Relaxed structures from a DFT study of the Si vacancy at the Si core of the basal 90° Shockley partial in SiC (P63mc)

They can include metastable forms and reference structures, such as a clean host or a free molecule. Learned potentials proposed many of the starting structures, and made any amorphous part.

The defect in the dipole's cell (C448Si447, charge -2), relaxed in r2SCAN:
895
Lattice="19.5304 -20.1947 -1.4829 17.7455 20.1947 1.5496 0 0 12.3107" pbc="T T T"
C 7.005 -2.983 -0.081
Si 5.325 -2.256 -0.096
C 19.118 -17.96 -0.006
Si 20.908 -17.342 -0.015
C 15.719 -15.385 0.006
C 20.995 -15.447 0.003
Si 17.481 -14.78 0.008
Si 22.783 -14.827 0.006
C 17.514 -12.888 0.022
C 22.821 -12.923 0.028
Si 15.745 -12.266 0.023
Si 21.048 -12.284 0.028
Si 26.392 -12.316 0.05
C 10.431 -10.423 0.019
C 15.741 -10.385 0.036
C 21.053 -10.389 0.042
Si 13.964 -9.778 0.034
Si 19.274 -9.754 0.043
C 8.646 -7.958 0.004
C 13.94 -7.897 0.05
Si 10.418 -7.362 0.036
C 31.774 -5.274 0.044
Si 6.929 -4.857 -0.03
C 33.675 -2.77 0.028
C 26.398 -10.402 0.055
Si 24.617 -9.753 0.051
C 19.247 -7.859 0.058
C 24.606 -7.842 0.062
C 29.963 -7.823 0.061
Si 15.694 -7.256 0.058
Si 21.019 -7.23 0.061
Si 26.388 -7.185 0.068
C 10.409 -5.51 0.061
C 15.641 -5.371 0.08
C 20.962 -5.341 0.076
C 26.361 -5.279 0.079
Si 12.135 -4.82 0.082
Si 17.39 -4.725 0.081
Si 22.734 -4.697 0.081
Si 28.151 -4.583 0.076
C 12.081 -2.933 0.128
C 17.277 -2.833 0.1
C 22.621 -2.805 0.097
C 28.094 -2.657 0.089
Si 15.483 -2.217 0.115
Si 20.803 -2.19 0.096
Si 26.231 -2.103 0.111
Si 31.878 -2.063 0.051
C 15.262 -0.332 0.141
C 20.6 -0.307 0.109
C 32.203 -0.194 0.069
Si 18.793 0.322 0.109
Si 24.149 0.359 0.116
Si 10.317 -2.41 0.157
C 25.989 -0.229 0.155
Si 13.435 0.28 0.192
C 9.897 -0.576 0.455
C 8.307 -0.562 1.105
Si 7.885 -2.395 1.444
C 2.925 -0.317 1.431
Si 4.753 0.291 1.378
C 4.942 2.182 1.441
Si 6.781 2.765 1.445
Si 18.255 -17.323 1.535
C 23.665 -15.473 1.541
C 18.343 -15.429 1.545
Si 14.844 -14.763 1.545
Si 20.119 -14.808 1.546
Si 7.765 -7.358 1.537
C 7.775 -5.499 1.523
C 4.428 -2.877 1.456
Si 2.701 -2.213 1.464
C 34.891 -0.274 1.547
Si 36.68 0.342 1.536
C 31.642 2.378 1.54
Si 28.274 2.865 1.473
Si 33.391 2.926 1.548
C 6.826 4.673 1.499
C 28.228 4.786 1.5
Si 29.963 5.446 1.55
C 15.792 12.322 1.541
C 21.098 12.281 1.538
Si 17.576 12.941 1.537
Si 22.87 12.881 1.537
Si 12.221 13.008 1.539
C 17.63 14.833 1.52
C 22.903 14.76 1.516
Si 14.059 15.526 1.527
Si 19.421 15.456 1.511
C 19.539 17.353 1.483
Si 17.789 18.005 1.493
C 14.868 -12.878 1.559
C 20.159 -12.908 1.563
C 25.493 -12.95 1.582
Si 13.097 -12.273 1.556
Si 18.391 -12.275 1.565
Si 23.716 -12.298 1.572
C 13.091 -10.402 1.568
C 18.392 -10.386 1.579
C 23.724 -10.396 1.586
Si 11.314 -9.813 1.562
Si 16.615 -9.759 1.579
Si 21.942 -9.756 1.585
Si 27.29 -9.751 1.598
C 11.3 -7.948 1.575
C 16.586 -7.869 1.595
C 21.922 -7.854 1.598
C 27.288 -7.832 1.603
Si 13.051 -7.299 1.59
Si 18.35 -7.239 1.599
Si 23.701 -7.216 1.603
Si 29.072 -7.171 1.603
C 13.015 -5.423 1.617
C 18.291 -5.352 1.617
C 23.653 -5.321 1.616
C 29.074 -5.256 1.605
Si 9.538 -4.922 1.602
Si 14.749 -4.75 1.623
Si 20.051 -4.714 1.618
Si 25.436 -4.659 1.623
Si 30.892 -4.62 1.596
C 19.933 -2.822 1.631
C 25.344 -2.759 1.648
C 30.953 -2.719 1.591
Si 18.13 -2.201 1.638
Si 23.505 -2.168 1.638
Si 34.64 -2.162 1.558
C 17.931 -0.316 1.648
Si 21.474 0.332 1.638
Si 31.357 0.52 1.598
C 10.516 2.084 1.65
C 15.951 2.204 1.639
C 21.285 2.223 1.613
C 26.5 2.343 1.579
Si 12.312 2.77 1.645
Si 17.719 2.837 1.623
Si 23.036 2.858 1.6
C 12.245 4.673 1.603
C 17.626 4.727 1.598
C 22.946 4.746 1.581
Si 8.632 5.287 1.564
Si 14.029 5.335 1.599
Si 19.395 5.362 1.589
Si 24.699 5.397 1.562
C 8.64 7.217 1.559
C 13.997 7.243 1.578
C 19.346 7.256 1.572
C 24.657 7.278 1.558
C 29.962 7.323 1.565
Si 12.208 7.871 1.572
Si 17.565 7.883 1.573
Si 22.885 7.879 1.564
Si 28.19 7.907 1.555
C 12.206 9.783 1.557
C 17.551 9.775 1.558
C 22.862 9.756 1.556
Si 10.428 10.445 1.55
Si 15.775 10.419 1.556
Si 21.094 10.392 1.554
Si 26.401 10.369 1.559
C 9.553 -3.09 1.667
C 14.65 -2.857 1.652
Si 12.867 -2.26 1.677
Si 29.093 -2.024 1.656
C 23.297 -0.287 1.651
Si 16.119 0.31 1.669
Si 26.841 0.503 1.711
C 12.581 -0.376 1.759
Si 10.708 0.185 1.892
Si 29.175 0.28 2.482
Si 7.489 0.204 2.754
C 5.615 -0.362 2.888
Si 6.929 -4.857 3.047
C 7.005 -2.982 2.997
Si 5.324 -2.256 2.983
Si 2.067 0.322 2.982
C 7.689 2.102 2.974
C 2.248 2.214 3.001
C 29.053 2.341 3.037
Si 4.059 2.825 2.989
Si 5.935 5.33 3.04
Si 22.061 15.42 3.047
C 16.875 17.373 3.036
C 19.114 -17.963 3.071
Si 20.905 -17.344 3.062
C 15.702 -15.413 3.081
C 20.993 -15.449 3.081
Si 17.47 -14.795 3.084
Si 22.782 -14.828 3.084
C 17.507 -12.899 3.099
C 22.82 -12.923 3.107
Si 15.742 -12.269 3.1
Si 21.046 -12.285 3.105
Si 26.392 -12.317 3.128
C 10.43 -10.425 3.095
C 15.74 -10.388 3.114
C 21.053 -10.391 3.12
C 26.398 -10.404 3.133
Si 13.964 -9.778 3.111
Si 19.274 -9.756 3.121
Si 24.616 -9.755 3.129
C 8.646 -7.959 3.081
C 13.94 -7.897 3.127
C 19.247 -7.86 3.136
C 24.604 -7.847 3.14
C 29.968 -7.833 3.141
Si 10.418 -7.363 3.113
Si 15.694 -7.256 3.136
Si 21.019 -7.231 3.139
Si 26.387 -7.194 3.143
C 10.408 -5.511 3.139
C 31.797 -5.309 3.126
C 33.722 -2.799 3.105
Si 31.947 -2.117 3.1
C 32.284 -0.242 3.073
Si 34.044 0.363 3.081
C 23.915 2.246 3.141
C 34.228 2.258 3.084
Si 9.55 2.691 3.141
Si 20.385 2.845 3.148
Si 25.635 2.934 3.113
Si 30.766 2.96 3.075
C 9.535 4.625 3.121
C 14.945 4.712 3.142
C 20.293 4.733 3.128
C 25.577 4.805 3.099
C 30.831 4.84 3.091
Si 11.327 5.298 3.133
Si 16.721 5.355 3.134
Si 22.054 5.37 3.117
Si 27.342 5.413 3.057
C 11.316 7.221 3.113
C 16.677 7.255 3.115
C 22.006 7.259 3.105
C 27.313 7.295 3.083
Si 9.534 7.866 3.099
Si 14.89 7.88 3.113
Si 20.231 7.879 3.107
Si 25.538 7.887 3.094
C 9.537 9.785 3.089
C 14.881 9.78 3.097
C 20.21 9.765 3.095
C 25.517 9.757 3.097
Si 13.101 10.43 3.092
Si 18.439 10.407 3.094
Si 23.744 10.374 3.093
C 13.115 12.345 3.078
C 18.452 12.303 3.078
C 23.738 12.251 3.08
Si 20.229 12.918 3.073
Si 14.907 12.964 3.076
C 20.28 14.808 3.054
C 14.954 14.859 3.061
Si 16.757 15.478 3.056
C 15.641 -5.371 3.158
C 20.961 -5.341 3.154
C 26.359 -5.294 3.154
Si 12.135 -4.82 3.159
Si 17.39 -4.725 3.159
Si 22.733 -4.697 3.156
Si 28.155 -4.619 3.154
C 12.081 -2.933 3.206
C 17.276 -2.832 3.176
C 22.617 -2.805 3.169
C 28.114 -2.726 3.176
Si 10.316 -2.41 3.234
Si 15.483 -2.217 3.192
Si 20.801 -2.19 3.168
Si 26.254 -2.106 3.192
C 15.262 -0.331 3.218
C 20.601 -0.306 3.169
Si 18.793 0.322 3.178
Si 24.153 0.36 3.196
C 13.255 2.172 3.195
C 18.625 2.215 3.161
Si 15.031 2.82 3.174
C 26 -0.222 3.257
Si 13.435 0.28 3.269
C 9.897 -0.576 3.533
C 8.307 -0.562 4.183
C 29.64 -0.24 4.365
C 4.427 -2.877 4.535
Si 7.885 -2.395 4.522
Si 2.699 -2.213 4.545
C 2.924 -0.318 4.514
Si 4.752 0.291 4.458
C 4.942 2.181 4.519
Si 6.781 2.765 4.523
Si 18.246 -17.328 4.609
C 23.664 -15.474 4.618
C 18.338 -15.434 4.621
Si 14.84 -14.772 4.62
Si 20.116 -14.81 4.622
C 14.865 -12.885 4.635
C 20.157 -12.91 4.64
Si 13.096 -12.272 4.632
Si 18.388 -12.278 4.641
C 13.091 -10.402 4.646
Si 11.313 -9.815 4.639
Si 7.765 -7.358 4.614
C 7.775 -5.5 4.6
Si 34.65 -2.171 4.639
Si 29.198 -2.072 4.608
C 34.885 -0.279 4.629
Si 36.677 0.339 4.619
Si 31.404 0.38 4.568
C 31.603 2.281 4.606
Si 33.365 2.888 4.618
Si 28.213 2.976 4.552
C 6.827 4.673 4.577
C 28.198 4.85 4.607
Si 8.632 5.286 4.642
Si 24.692 5.414 4.637
Si 29.958 5.448 4.624
C 8.641 7.216 4.637
C 19.348 7.256 4.649
C 24.655 7.289 4.635
C 29.962 7.324 4.643
Si 12.209 7.869 4.649
Si 22.883 7.883 4.641
Si 28.187 7.904 4.63
C 12.209 9.781 4.634
C 17.551 9.775 4.636
C 22.86 9.759 4.634
Si 10.429 10.44 4.629
Si 15.775 10.417 4.633
Si 21.092 10.393 4.631
Si 26.4 10.368 4.637
C 15.791 12.32 4.618
C 21.096 12.282 4.616
Si 17.575 12.939 4.614
Si 22.869 12.881 4.614
Si 12.23 12.988 4.619
C 17.63 14.831 4.597
C 22.902 14.76 4.594
Si 14.079 15.504 4.603
Si 19.421 15.455 4.589
C 19.542 17.352 4.561
Si 17.793 18.003 4.571
C 18.006 19.898 4.557
C 25.492 -12.95 4.66
Si 23.716 -12.298 4.651
C 18.391 -10.388 4.656
C 23.724 -10.396 4.664
Si 16.615 -9.759 4.656
Si 21.942 -9.756 4.662
Si 27.29 -9.752 4.676
C 11.3 -7.949 4.652
C 16.586 -7.869 4.672
C 21.922 -7.854 4.676
C 27.29 -7.832 4.681
Si 13.051 -7.299 4.668
Si 18.35 -7.239 4.676
Si 23.701 -7.215 4.679
Si 29.077 -7.18 4.683
C 13.015 -5.423 4.694
C 18.29 -5.352 4.694
C 23.654 -5.319 4.692
C 29.088 -5.267 4.683
Si 9.538 -4.922 4.679
Si 14.749 -4.75 4.701
Si 20.05 -4.712 4.694
Si 25.436 -4.656 4.693
Si 30.914 -4.66 4.669
C 9.553 -3.09 4.745
C 14.65 -2.857 4.73
C 19.932 -2.82 4.706
C 25.335 -2.759 4.712
C 30.994 -2.773 4.653
Si 18.129 -2.2 4.714
Si 23.492 -2.164 4.708
C 17.933 -0.314 4.721
C 23.252 -0.285 4.711
Si 16.119 0.311 4.744
Si 21.452 0.333 4.704
C 10.517 2.084 4.728
C 15.952 2.204 4.716
C 21.273 2.225 4.687
C 26.46 2.376 4.673
Si 12.312 2.77 4.722
Si 17.72 2.837 4.699
Si 23.021 2.863 4.674
C 12.245 4.673 4.681
C 17.628 4.727 4.675
C 22.942 4.751 4.655
Si 14.03 5.335 4.676
Si 19.397 5.361 4.665
C 13.998 7.243 4.655
Si 17.567 7.882 4.65
Si 12.867 -2.26 4.754
C 12.582 -0.376 4.837
Si 26.676 0.529 4.885
Si 10.709 0.185 4.97
Si 7.489 0.204 5.832
Si 28.838 0.528 5.874
C 5.616 -0.362 5.966
C 19.106 -17.962 6.147
Si 20.901 -17.345 6.139
Si 6.929 -4.857 6.125
C 7.005 -2.983 6.075
Si 5.324 -2.256 6.061
C 32.221 -0.253 6.145
Si 2.06 0.322 6.065
C 7.69 2.102 6.051
C 2.245 2.213 6.079
C 29.03 2.382 6.102
Si 4.057 2.824 6.067
Si 30.778 2.94 6.139
Si 5.935 5.33 6.118
Si 27.319 5.45 6.146
C 20.279 14.809 6.133
C 14.961 14.851 6.145
Si 22.06 15.42 6.125
Si 16.761 15.475 6.136
C 16.881 17.37 6.118
C 15.701 -15.412 6.158
C 20.991 -15.45 6.157
Si 17.47 -14.794 6.162
Si 22.781 -14.829 6.16
C 17.507 -12.899 6.177
C 22.819 -12.924 6.184
Si 15.741 -12.27 6.176
Si 21.046 -12.285 6.182
Si 26.392 -12.317 6.206
C 10.43 -10.422 6.176
C 15.739 -10.388 6.19
C 21.053 -10.39 6.197
C 26.399 -10.403 6.211
Si 13.964 -9.777 6.189
Si 19.274 -9.755 6.197
Si 24.618 -9.751 6.206
C 8.646 -7.958 6.159
C 13.94 -7.896 6.205
C 19.247 -7.86 6.212
C 24.609 -7.838 6.216
C 29.969 -7.834 6.223
Si 10.418 -7.363 6.191
Si 15.694 -7.255 6.213
Si 21.019 -7.23 6.216
Si 26.394 -7.183 6.219
C 10.409 -5.511 6.216
C 15.641 -5.371 6.235
C 20.96 -5.34 6.231
C 26.372 -5.269 6.226
C 31.8 -5.314 6.215
Si 12.135 -4.82 6.237
Si 17.39 -4.724 6.236
Si 22.731 -4.695 6.232
Si 28.169 -4.58 6.206
C 22.61 -2.803 6.242
C 33.716 -2.8 6.186
C 28.154 -2.615 6.186
Si 20.796 -2.187 6.244
Si 26.211 -2.086 6.249
Si 31.94 -2.138 6.184
C 20.591 -0.303 6.247
Si 34.013 0.36 6.157
C 18.622 2.216 6.24
C 23.879 2.252 6.221
C 34.214 2.251 6.158
Si 9.55 2.691 6.219
Si 20.382 2.846 6.227
Si 25.588 2.967 6.196
C 9.535 4.625 6.199
C 14.946 4.712 6.22
C 20.293 4.734 6.207
C 25.559 4.829 6.18
C 30.825 4.822 6.16
Si 11.328 5.299 6.211
Si 16.723 5.354 6.211
Si 22.054 5.371 6.196
C 11.317 7.221 6.191
C 16.678 7.254 6.192
C 22.007 7.261 6.184
C 27.303 7.319 6.169
Si 9.535 7.866 6.177
Si 14.891 7.878 6.191
Si 20.231 7.879 6.186
Si 25.53 7.897 6.177
C 9.538 9.784 6.168
C 14.883 9.778 6.176
C 20.209 9.766 6.173
C 25.513 9.763 6.176
Si 13.104 10.425 6.173
Si 18.439 10.407 6.172
Si 23.741 10.377 6.171
C 13.119 12.335 6.162
C 18.451 12.304 6.157
C 23.737 12.253 6.157
Si 20.228 12.919 6.152
Si 14.909 12.957 6.158
C 12.081 -2.933 6.284
C 17.277 -2.831 6.254
Si 10.317 -2.41 6.312
Si 15.484 -2.217 6.269
C 15.264 -0.331 6.295
C 25.805 -0.239 6.333
Si 13.436 0.28 6.347
Si 18.788 0.323 6.255
Si 24.047 0.358 6.274
C 13.255 2.172 6.273
Si 15.032 2.82 6.252
C 9.898 -0.576 6.611
C 8.308 -0.562 7.261
C 29.614 -0.217 7.493
Si 4.752 0.291 7.535
C 4.427 -2.877 7.613
Si 7.885 -2.395 7.6
Si 2.699 -2.212 7.623
C 2.924 -0.318 7.591
C 4.941 2.181 7.597
Si 6.781 2.765 7.601
Si 28.18 3.008 7.641
C 19.538 17.353 7.643
C 17.99 19.898 7.645
Si 18.248 -17.324 7.687
C 23.663 -15.473 7.695
C 18.341 -15.429 7.698
Si 14.846 -14.764 7.699
Si 20.118 -14.808 7.699
C 14.866 -12.88 7.712
C 20.159 -12.908 7.717
C 25.492 -12.949 7.737
Si 13.096 -12.271 7.709
Si 18.391 -12.273 7.717
Si 23.716 -12.297 7.727
C 13.091 -10.402 7.723
C 18.392 -10.385 7.731
C 23.725 -10.393 7.74
Si 11.314 -9.813 7.718
Si 16.615 -9.758 7.732
Si 21.942 -9.755 7.739
C 11.3 -7.947 7.73
C 16.587 -7.868 7.749
Si 7.765 -7.358 7.692
Si 13.052 -7.299 7.746
C 7.775 -5.499 7.678
Si 30.904 -4.641 7.75
C 30.971 -2.748 7.736
Si 34.623 -2.163 7.73
Si 29.177 -2.056 7.693
C 34.823 -0.27 7.725
Si 36.647 0.342 7.704
Si 31.373 0.4 7.673
C 31.6 2.287 7.681
C 26.427 2.404 7.729
Si 33.365 2.891 7.697
C 6.826 4.673 7.655
C 22.938 4.753 7.74
C 28.193 4.864 7.681
Si 8.632 5.286 7.72
Si 19.397 5.361 7.745
Si 24.688 5.411 7.73
Si 29.96 5.449 7.699
C 8.641 7.217 7.715
C 13.998 7.243 7.733
C 19.348 7.256 7.728
C 24.654 7.288 7.721
C 29.962 7.323 7.716
Si 12.21 7.869 7.728
Si 17.566 7.882 7.729
Si 22.882 7.883 7.722
Si 28.186 7.909 7.713
C 12.209 9.781 7.715
C 17.551 9.775 7.714
C 22.859 9.759 7.712
Si 10.429 10.439 7.709
Si 15.775 10.417 7.714
Si 21.092 10.393 7.709
Si 26.399 10.37 7.715
C 15.791 12.32 7.702
C 21.096 12.282 7.694
Si 17.575 12.94 7.695
Si 22.868 12.882 7.692
Si 12.232 12.984 7.703
C 17.629 14.833 7.681
C 22.902 14.761 7.672
Si 14.08 15.5 7.685
Si 19.42 15.456 7.669
Si 17.787 18.003 7.655
Si 27.29 -9.748 7.753
C 21.922 -7.853 7.752
C 27.289 -7.825 7.758
Si 18.35 -7.238 7.754
Si 23.7 -7.214 7.756
Si 29.072 -7.167 7.756
C 13.016 -5.423 7.772
C 18.291 -5.351 7.772
C 23.651 -5.32 7.768
C 29.077 -5.241 7.751
Si 9.538 -4.922 7.757
Si 14.75 -4.75 7.779
Si 20.052 -4.711 7.773
Si 25.432 -4.657 7.767
C 9.553 -3.09 7.822
C 14.651 -2.856 7.808
C 19.934 -2.818 7.786
C 25.321 -2.768 7.774
Si 12.867 -2.26 7.832
Si 18.13 -2.199 7.793
Si 23.477 -2.161 7.782
C 17.934 -0.313 7.803
C 23.207 -0.285 7.808
Si 16.12 0.311 7.824
Si 21.428 0.334 7.795
C 10.517 2.084 7.805
C 15.951 2.204 7.795
C 21.266 2.226 7.772
Si 12.313 2.77 7.8
Si 17.719 2.837 7.778
Si 23.014 2.866 7.763
C 12.245 4.673 7.758
C 17.628 4.727 7.754
Si 14.03 5.334 7.754
C 12.583 -0.376 7.914
Si 26.588 0.54 7.868
Si 10.709 0.185 8.048
Si 7.49 0.204 8.909
Si 28.684 0.564 8.891
C 5.617 -0.362 9.043
Si 5.325 -2.256 9.138
Si 2.057 0.323 9.138
C 7.69 2.102 9.129
C 29.037 2.38 9.149
Si 4.056 2.824 9.144
C 19.109 -17.959 9.224
Si 20.902 -17.342 9.216
C 15.726 -15.374 9.237
C 20.993 -15.447 9.235
Si 17.485 -14.775 9.24
Si 22.782 -14.827 9.238
C 8.646 -7.958 9.237
Si 6.929 -4.857 9.203
C 7.005 -2.983 9.152
C 28.099 -2.632 9.244
C 2.243 2.214 9.155
C 34.215 2.265 9.239
Si 30.79 2.949 9.225
C 30.827 4.83 9.234
Si 5.935 5.33 9.195
Si 27.325 5.438 9.239
C 9.537 9.786 9.247
Si 23.742 10.376 9.249
C 13.116 12.344 9.249
C 18.452 12.304 9.236
C 23.737 12.253 9.235
Si 20.229 12.919 9.23
Si 14.907 12.964 9.241
C 20.279 14.809 9.211
C 14.954 14.86 9.232
Si 22.061 15.42 9.203
Si 16.755 15.481 9.218
C 16.863 17.379 9.201
C 17.516 -12.885 9.255
C 22.82 -12.923 9.261
Si 15.745 -12.266 9.254
Si 21.047 -12.284 9.26
Si 26.392 -12.316 9.283
C 10.431 -10.423 9.254
C 15.741 -10.386 9.268
C 21.053 -10.389 9.274
C 26.398 -10.401 9.288
Si 13.964 -9.777 9.266
Si 19.274 -9.754 9.275
Si 24.617 -9.751 9.283
C 13.94 -7.896 9.283
C 19.247 -7.859 9.29
C 24.607 -7.839 9.294
C 29.963 -7.82 9.299
Si 10.418 -7.362 9.269
Si 15.695 -7.255 9.291
Si 21.019 -7.229 9.294
Si 26.389 -7.182 9.298
C 10.409 -5.51 9.294
C 15.641 -5.371 9.313
C 20.962 -5.339 9.309
C 26.362 -5.272 9.304
C 31.778 -5.277 9.304
Si 12.135 -4.82 9.315
Si 17.391 -4.724 9.314
Si 22.733 -4.695 9.312
Si 28.15 -4.575 9.282
C 17.278 -2.831 9.333
C 22.616 -2.803 9.327
C 33.67 -2.768 9.275
Si 15.484 -2.217 9.348
Si 20.798 -2.187 9.328
Si 26.187 -2.096 9.304
Si 31.873 -2.08 9.297
C 20.589 -0.304 9.342
C 32.081 -0.19 9.314
Si 18.787 0.323 9.342
Si 33.949 0.382 9.274
C 18.621 2.215 9.321
C 23.891 2.249 9.306
Si 9.55 2.692 9.297
Si 15.032 2.82 9.331
Si 20.38 2.846 9.311
Si 25.613 2.936 9.291
C 9.535 4.625 9.276
C 14.946 4.712 9.298
C 20.291 4.734 9.288
C 25.568 4.809 9.273
Si 11.328 5.299 9.289
Si 16.722 5.355 9.29
Si 22.051 5.371 9.279
C 11.316 7.222 9.269
C 16.677 7.255 9.271
C 22.005 7.261 9.264
C 27.306 7.31 9.251
Si 9.534 7.867 9.255
Si 14.89 7.88 9.27
Si 20.23 7.879 9.265
Si 25.532 7.895 9.258
C 14.882 9.78 9.255
C 20.209 9.766 9.251
C 25.515 9.762 9.255
Si 13.102 10.43 9.255
Si 18.439 10.407 9.25
C 12.081 -2.933 9.361
Si 10.317 -2.41 9.389
C 15.264 -0.331 9.374
C 25.805 -0.248 9.382
Si 13.436 0.28 9.425
Si 24.052 0.354 9.352
C 13.255 2.172 9.351
C 9.898 -0.576 9.688
C 8.308 -0.562 10.338
Si 4.753 0.291 10.61
C 4.427 -2.877 10.689
Si 7.885 -2.395 10.677
Si 2.7 -2.212 10.698
C 2.925 -0.317 10.663
C 28.564 -0.094 10.703
C 4.942 2.182 10.673
Si 6.781 2.765 10.678
Si 28.241 2.955 10.728
C 6.826 4.673 10.732
C 22.903 14.76 10.749
Si 19.42 15.457 10.747
C 19.535 17.355 10.72
Si 17.784 18.006 10.732
C 17.986 19.9 10.715
Si 18.258 -17.319 10.77
C 23.664 -15.472 10.773
C 18.347 -15.424 10.778
Si 14.854 -14.754 10.778
Si 20.122 -14.805 10.778
C 14.869 -12.873 10.791
C 20.161 -12.906 10.796
C 25.492 -12.949 10.814
Si 13.096 -12.273 10.788
Si 18.394 -12.269 10.797
Si 23.716 -12.297 10.805
C 13.091 -10.402 10.801
C 18.393 -10.382 10.811
C 23.724 -10.394 10.818
Si 11.314 -9.813 10.796
Si 16.616 -9.758 10.811
Si 21.942 -9.755 10.817
Si 27.289 -9.747 10.831
C 11.3 -7.947 10.808
C 16.587 -7.868 10.827
C 21.922 -7.853 10.831
C 27.287 -7.824 10.836
Si 7.765 -7.358 10.77
Si 13.052 -7.298 10.824
Si 18.35 -7.239 10.832
Si 23.701 -7.214 10.835
Si 29.068 -7.158 10.835
C 7.775 -5.499 10.755
C 13.016 -5.423 10.85
C 18.291 -5.351 10.85
C 23.654 -5.319 10.848
C 29.058 -5.23 10.832
Si 9.538 -4.922 10.835
Si 30.855 -4.579 10.832
C 30.854 -2.62 10.827
Si 34.621 -2.155 10.803
Si 28.932 -1.968 10.831
C 34.837 -0.265 10.79
Si 36.652 0.346 10.773
C 26.514 2.298 10.806
C 31.676 2.407 10.775
Si 23.023 2.862 10.842
Si 33.411 2.943 10.783
C 12.245 4.673 10.836
C 17.627 4.727 10.832
C 22.941 4.75 10.819
C 28.207 4.83 10.763
Si 8.632 5.287 10.797
Si 14.03 5.335 10.832
Si 19.395 5.362 10.824
Si 24.692 5.407 10.809
Si 29.962 5.448 10.777
C 8.64 7.217 10.792
C 13.997 7.244 10.811
C 19.346 7.257 10.806
C 24.655 7.284 10.799
C 29.962 7.323 10.793
Si 12.208 7.871 10.806
Si 17.566 7.883 10.807
Si 22.883 7.882 10.8
Si 28.188 7.907 10.792
C 12.206 9.784 10.793
C 17.551 9.775 10.792
C 22.86 9.758 10.79
Si 10.427 10.446 10.785
Si 15.775 10.419 10.791
Si 21.093 10.392 10.787
Si 26.4 10.369 10.794
C 15.792 12.322 10.78
C 21.097 12.281 10.771
Si 17.576 12.942 10.773
Si 22.869 12.881 10.77
Si 12.224 13.005 10.787
C 17.629 14.835 10.757
Si 14.06 15.524 10.768
Si 14.75 -4.75 10.856
Si 20.052 -4.712 10.851
Si 25.436 -4.654 10.853
C 9.553 -3.09 10.9
C 14.65 -2.856 10.885
C 19.935 -2.82 10.867
C 25.34 -2.758 10.869
Si 12.867 -2.26 10.91
Si 18.131 -2.2 10.873
Si 23.493 -2.164 10.869
C 17.932 -0.314 10.885
C 23.247 -0.287 10.903
Si 16.119 0.31 10.904
Si 21.45 0.332 10.883
Si 26.736 0.41 10.876
Si 31.301 0.595 10.944
C 10.517 2.084 10.883
C 15.951 2.204 10.874
C 21.274 2.224 10.852
Si 12.312 2.77 10.878
Si 17.718 2.837 10.858
C 12.582 -0.376 10.992
Si 10.709 0.185 11.125
C 29.53 0.718 11.569
Si 7.489 0.204 11.987
C 5.616 -0.362 12.12
C 29.151 2.186 12.144
Si 2.063 0.323 12.212
C 7.689 2.102 12.206
C 2.246 2.215 12.232
Si 4.058 2.825 12.221
Si 34.006 0.38 12.345
C 34.232 2.271 12.324
Si 30.817 2.998 12.299
C 25.582 4.789 12.333
C 30.83 4.858 12.32
Si 5.935 5.33 12.273
Si 27.338 5.421 12.31
C 11.315 7.222 12.346
C 16.676 7.255 12.348
C 22.005 7.259 12.341
C 27.31 7.3 12.327
Si 9.534 7.868 12.332
Si 14.889 7.88 12.347
Si 20.23 7.879 12.342
Si 25.537 7.891 12.333
C 9.536 9.788 12.323
C 14.88 9.781 12.332
C 20.21 9.765 12.329
C 25.517 9.759 12.332
Si 13.101 10.432 12.329
Si 18.44 10.407 12.327
Si 23.744 10.374 12.327
C 13.116 12.346 12.32
C 18.453 12.304 12.312
C 23.739 12.252 12.313
Si 20.23 12.919 12.307
Si 14.906 12.968 12.315
C 20.28 14.809 12.288
C 14.95 14.867 12.303
Si 22.061 15.42 12.28
Si 16.753 15.483 12.293
C 16.861 17.381 12.275
C 13.254 2.172 12.428
C 18.625 2.215 12.399
C 23.919 2.246 12.374
Si 9.55 2.692 12.374
Si 15.031 2.82 12.408
Si 20.384 2.845 12.387
Si 25.65 2.91 12.35
C 9.534 4.625 12.354
C 14.945 4.712 12.375
C 20.292 4.733 12.365
Si 11.327 5.299 12.366
Si 16.721 5.355 12.367
Si 22.053 5.369 12.355
C 17.998 19.9 13.783
